Relaxed point defects in Fe (P63/mmc)

Each is one defect in a periodic cell, named by the atoms that it adds and removes. Nearby atoms may have rearranged, and its site needn't be the most stable one. Unless it was free, the lattice is the bulk crystal's, which may come from another functional.

One interstitial H atom (Fe36H, net moment 99.4 μB), relaxed in r2SCAN with the lattice free:
37
Lattice="3.8012 6.5838 0 3.8012 -6.5838 0 0 0 -8.7841" pbc="T T T"
Fe 3.803 -5.092 -7.775
Fe 2.541 -2.924 -7.806
Fe 5.066 -2.924 -7.806
Fe 1.295 -0.747 -7.775
Fe 3.803 -0.737 -7.806
Fe 6.312 -0.747 -7.775
Fe 2.545 1.467 -7.595
Fe 5.062 1.467 -7.595
Fe 3.803 3.648 -7.595
H 0.002 -0.001 -6.621
Fe 3.803 -3.649 -5.647
Fe 2.545 -1.468 -5.647
Fe 5.062 -1.468 -5.647
Fe 1.295 0.746 -5.467
Fe 6.312 0.746 -5.467
Fe 3.803 5.091 -5.467
Fe 3.803 0.736 -5.436
Fe 2.541 2.923 -5.436
Fe 5.066 2.923 -5.436
Fe 3.803 -5.127 -3.352
Fe 2.541 -2.924 -3.418
Fe 5.066 -2.924 -3.418
Fe 1.264 -0.729 -3.352
Fe 3.803 -0.737 -3.418
Fe 6.343 -0.729 -3.352
Fe 2.535 1.461 -3.203
Fe 5.072 1.461 -3.203
Fe 3.803 3.659 -3.203
Fe 3.803 -3.66 -1.255
Fe 2.535 -1.463 -1.255
Fe 5.072 -1.463 -1.255
Fe 1.264 0.728 -1.106
Fe 6.343 0.728 -1.106
Fe 3.803 5.126 -1.106
Fe 3.803 0.736 -1.04
Fe 2.541 2.923 -1.04
Fe 5.066 2.923 -1.04

One interstitial N atom (Fe64N, net moment 177.8 μB), relaxed in r2SCAN with the lattice free:
65
Lattice="0 0 -8.8022 -5.0764 -8.7925 0 -5.0764 8.7925 0" pbc="T T T"
Fe -5.075 -2.931 -8.103
Fe -5.075 -7.26 -7.784
Fe -6.347 -5.115 -7.827
Fe -3.802 -5.115 -7.827
Fe -7.602 -2.941 -7.827
Fe -2.547 -2.941 -7.827
Fe -8.823 -0.767 -7.784
Fe -1.326 -0.767 -7.784
Fe -6.33 -0.737 -7.827
Fe -3.819 -0.737 -7.827
Fe -7.551 1.501 -7.598
Fe -2.598 1.501 -7.598
Fe -5.075 5.79 -7.598
Fe -5.075 1.45 -7.435
Fe -6.357 3.671 -7.435
Fe -3.792 3.671 -7.435
N -10.151 0 -6.608
Fe -6.357 -3.672 -5.78
Fe -3.792 -3.672 -5.78
Fe -5.075 -1.45 -5.78
Fe -5.075 -5.79 -5.618
Fe -7.551 -1.501 -5.618
Fe -2.598 -1.501 -5.618
Fe -6.33 0.736 -5.388
Fe -3.819 0.736 -5.388
Fe -8.823 0.766 -5.431
Fe -1.326 0.766 -5.431
Fe -7.602 2.941 -5.388
Fe -2.547 2.941 -5.388
Fe -6.347 5.115 -5.388
Fe -3.802 5.115 -5.388
Fe -5.075 7.259 -5.431
Fe -5.075 2.931 -5.112
Fe -5.075 -2.931 -3.692
Fe -6.338 -5.139 -3.428
Fe -3.811 -5.139 -3.428
Fe -7.619 -2.921 -3.428
Fe -2.53 -2.921 -3.428
Fe -6.355 -0.733 -3.428
Fe -3.794 -0.733 -3.428
Fe -5.075 -7.35 -3.319
Fe -8.902 -0.721 -3.319
Fe -1.247 -0.721 -3.319
Fe -7.6 1.473 -3.177
Fe -2.549 1.473 -3.177
Fe -5.075 5.846 -3.177
Fe -5.075 1.445 -3.03
Fe -6.362 3.674 -3.03
Fe -3.788 3.674 -3.03
Fe -6.362 -3.674 -1.382
Fe -3.788 -3.674 -1.382
Fe -5.075 -1.445 -1.382
Fe -5.075 -5.847 -1.236
Fe -7.6 -1.473 -1.236
Fe -2.549 -1.473 -1.236
Fe -8.902 0.721 -1.094
Fe -1.247 0.721 -1.094
Fe -5.075 7.35 -1.094
Fe -6.355 0.733 -0.985
Fe -3.794 0.733 -0.985
Fe -7.619 2.92 -0.985
Fe -2.53 2.92 -0.985
Fe -6.338 5.139 -0.985
Fe -3.811 5.139 -0.985
Fe -5.075 2.931 -0.721

One interstitial C atom (CFe64, net moment 176.6 μB), relaxed in r2SCAN with the lattice free:
65
Lattice="0 0 -8.8104 -5.0698 -8.7812 0 -5.0698 8.7812 0" pbc="T T T"
Fe -5.068 -2.927 -8.112
Fe -5.068 -7.257 -7.796
Fe -6.339 -5.109 -7.833
Fe -3.797 -5.109 -7.833
Fe -7.593 -2.937 -7.833
Fe -2.543 -2.937 -7.833
Fe -8.818 -0.762 -7.796
Fe -1.318 -0.762 -7.796
Fe -6.322 -0.735 -7.833
Fe -3.814 -0.735 -7.833
Fe -7.554 1.492 -7.601
Fe -2.582 1.492 -7.601
Fe -5.068 5.797 -7.601
Fe -5.068 1.448 -7.442
Fe -6.348 3.666 -7.442
Fe -3.788 3.666 -7.442
C -10.138 0 -6.614
Fe -6.348 -3.666 -5.785
Fe -3.788 -3.666 -5.785
Fe -5.068 -1.449 -5.785
Fe -5.068 -5.798 -5.626
Fe -7.554 -1.492 -5.626
Fe -2.582 -1.492 -5.626
Fe -6.322 0.735 -5.395
Fe -3.814 0.735 -5.395
Fe -8.818 0.762 -5.431
Fe -1.318 0.762 -5.431
Fe -7.593 2.937 -5.395
Fe -2.543 2.937 -5.395
Fe -6.339 5.109 -5.395
Fe -3.797 5.109 -5.395
Fe -5.068 7.257 -5.431
Fe -5.068 2.927 -5.116
Fe -5.068 -2.927 -3.694
Fe -6.33 -5.133 -3.432
Fe -3.806 -5.133 -3.432
Fe -7.609 -2.917 -3.432
Fe -2.527 -2.917 -3.432
Fe -6.347 -0.732 -3.432
Fe -3.789 -0.732 -3.432
Fe -5.068 -7.341 -3.322
Fe -8.89 -0.721 -3.322
Fe -1.246 -0.721 -3.322
Fe -7.589 1.472 -3.175
Fe -2.547 1.472 -3.175
Fe -5.068 5.837 -3.175
Fe -5.068 1.442 -3.035
Fe -6.354 3.669 -3.035
Fe -3.782 3.669 -3.035
Fe -6.354 -3.669 -1.382
Fe -3.782 -3.669 -1.382
Fe -5.068 -1.443 -1.382
Fe -5.068 -5.838 -1.242
Fe -7.589 -1.472 -1.242
Fe -2.547 -1.472 -1.242
Fe -8.89 0.72 -1.095
Fe -1.246 0.72 -1.095
Fe -5.068 7.34 -1.095
Fe -6.347 0.731 -0.984
Fe -3.789 0.731 -0.984
Fe -7.609 2.917 -0.984
Fe -2.527 2.917 -0.984
Fe -6.33 5.133 -0.984
Fe -3.806 5.133 -0.984
Fe -5.068 2.927 -0.722

One interstitial B atom (BFe64, net moment 176.4 μB), relaxed in r2SCAN with the lattice free:
65
Lattice="0 0 -8.8237 -5.0694 -8.7804 0 -5.0694 8.7804 0" pbc="T T T"
Fe -5.068 -2.927 -8.132
Fe -5.068 -7.226 -7.862
Fe -8.791 -0.777 -7.862
Fe -1.344 -0.777 -7.862
Fe -6.344 -5.097 -7.842
Fe -3.791 -5.097 -7.842
Fe -7.585 -2.948 -7.842
Fe -2.55 -2.948 -7.842
Fe -6.308 -0.737 -7.842
Fe -3.827 -0.737 -7.842
Fe -7.576 1.478 -7.593
Fe -2.559 1.478 -7.593
Fe -5.068 5.823 -7.593
Fe -5.068 1.456 -7.457
Fe -6.341 3.662 -7.457
Fe -3.794 3.662 -7.457
B -10.137 0 -6.624
Fe -6.341 -3.662 -5.79
Fe -3.794 -3.662 -5.79
Fe -5.068 -1.456 -5.79
Fe -5.068 -5.823 -5.655
Fe -7.576 -1.479 -5.655
Fe -2.559 -1.479 -5.654
Fe -6.308 0.736 -5.405
Fe -3.827 0.736 -5.405
Fe -8.791 0.777 -5.385
Fe -1.344 0.777 -5.385
Fe -7.585 2.947 -5.405
Fe -2.55 2.947 -5.405
Fe -6.344 5.096 -5.405
Fe -3.791 5.096 -5.405
Fe -5.068 7.226 -5.385
Fe -5.068 2.927 -5.116
Fe -5.068 -2.927 -3.691
Fe -6.33 -5.138 -3.449
Fe -3.805 -5.138 -3.449
Fe -7.613 -2.915 -3.449
Fe -2.522 -2.915 -3.449
Fe -6.351 -0.729 -3.449
Fe -3.784 -0.729 -3.449
Fe -5.068 -7.343 -3.31
Fe -8.892 -0.719 -3.31
Fe -1.243 -0.719 -3.31
Fe -7.576 1.478 -3.168
Fe -2.559 1.478 -3.168
Fe -5.068 5.823 -3.168
Fe -5.068 1.438 -3.034
Fe -6.357 3.671 -3.034
Fe -3.778 3.671 -3.034
Fe -6.357 -3.671 -1.39
Fe -3.778 -3.671 -1.39
Fe -5.068 -1.438 -1.39
Fe -5.068 -5.824 -1.255
Fe -7.576 -1.479 -1.255
Fe -2.559 -1.479 -1.255
Fe -8.892 0.719 -1.113
Fe -1.243 0.719 -1.113
Fe -5.068 7.343 -1.113
Fe -6.351 0.728 -0.975
Fe -3.784 0.728 -0.975
Fe -7.613 2.915 -0.975
Fe -2.522 2.915 -0.975
Fe -6.33 5.137 -0.975
Fe -3.805 5.137 -0.975
Fe -5.068 2.927 -0.733
